Relaxed surfaces of HfGe (P213)

Miller indices refer to the conventional cell with roughly a = 5.2 Å. A slab's termination, or an adsorbate's site, needn't be the most stable one. Unless it was free, the lattice is the bulk crystal's, which may come from another functional.

A (100) slab (8 Ge and 8 Hf atoms), relaxed in r2SCAN with the first 8 atoms held:
16
Lattice="5.3325 0 0 0 5.3325 0 0 0 24.1157" pbc="T T F"
Ge 0.85 1.817 10.241
Hf 1.892 4.558 10.166
Ge 4.483 4.483 11.208
Hf 3.441 1.892 11.283
Hf 0.775 0.775 12.832
Ge 1.817 3.516 12.907
Ge 3.516 0.85 13.875
Hf 4.558 3.441 13.949
Ge 2.02 4.043 7.374
Hf 2.024 1.403 7.881
Ge 4.634 1.08 8.34
Hf 4.675 3.721 8.462
Hf 2.009 4.278 15.653
Ge 1.968 1.586 15.776
Hf 4.69 1.263 16.235
Ge 4.686 3.955 16.742

A (100) slab with H added as an adsorbate (16 Ge, 1 H and 16 Hf atoms), relaxed in r2SCAN with the first 16 atoms held:
33
Lattice="5.3325 5.3325 0 -5.3325 5.3325 0 0 0 24.1157" pbc="T T F"
Ge -3.312 4.043 6.124
Ge 2.02 4.043 6.124
Hf -3.309 6.736 6.631
Hf 2.024 6.736 6.631
Ge -0.698 1.08 7.09
Ge -0.698 6.413 7.09
Hf -0.657 3.721 7.212
Hf -0.657 9.054 7.212
Hf -3.441 4.558 8.916
Hf 1.892 4.558 8.916
Ge 0.85 1.817 8.991
Ge 0.85 7.149 8.991
Hf -1.892 1.892 10.033
Ge -0.85 4.483 9.958
Ge 4.483 4.483 9.958
Hf -1.892 7.224 10.033
Ge 1.725 3.451 11.588
Ge 1.728 8.78 11.615
Hf -4.517 6.082 11.69
Hf 0.819 6.085 11.67
Ge -1.793 5.885 12.411
Ge 3.543 5.883 12.44
Hf -0.862 3.246 12.612
Hf -0.868 8.577 12.605
Hf -3.235 4.183 14.32
Hf 2.005 4.175 14.296
Ge -3.244 6.815 14.416
Ge 2.099 6.819 14.41
Hf -0.54 6.419 14.824
Hf -0.547 1.188 14.883
Ge -0.577 9.209 15.307
Ge -0.574 3.836 15.404
H -0.646 7.888 16.318

A (100) slab with H added as an adsorbate (16 Ge, 1 H and 16 Hf atoms), relaxed in r2SCAN with the first 16 atoms held:
33
Lattice="5.3325 5.3325 0 -5.3325 5.3325 0 0 0 24.1157" pbc="T T F"
Ge -3.312 4.043 6.124
Ge 2.02 4.043 6.124
Hf -3.309 6.736 6.631
Hf 2.024 6.736 6.631
Ge -0.698 1.08 7.09
Ge -0.698 6.413 7.09
Hf -0.657 3.721 7.212
Hf -0.657 9.054 7.212
Hf -3.441 4.558 8.916
Hf 1.892 4.558 8.916
Ge 0.85 1.817 8.991
Ge 0.85 7.149 8.991
Hf -1.892 1.892 10.033
Ge -0.85 4.483 9.958
Ge 4.483 4.483 9.958
Hf -1.892 7.224 10.033
Hf 0.787 6.032 11.601
Ge 1.733 8.763 11.619
Ge 1.752 3.442 11.655
Hf -4.526 6.065 11.664
Ge 3.522 5.843 12.396
Ge -1.817 5.883 12.401
Hf -0.847 3.23 12.641
Hf -0.817 8.562 12.695
Ge 1.934 7.01 14.106
Hf -3.206 4.328 14.372
Hf 2.127 4.33 14.403
Ge -3.276 6.949 14.356
Hf -0.615 0.957 14.826
Hf -0.564 6.3 14.824
Ge -0.52 3.698 15.402
Ge -0.331 8.951 15.422
H 3.254 5.283 15.715
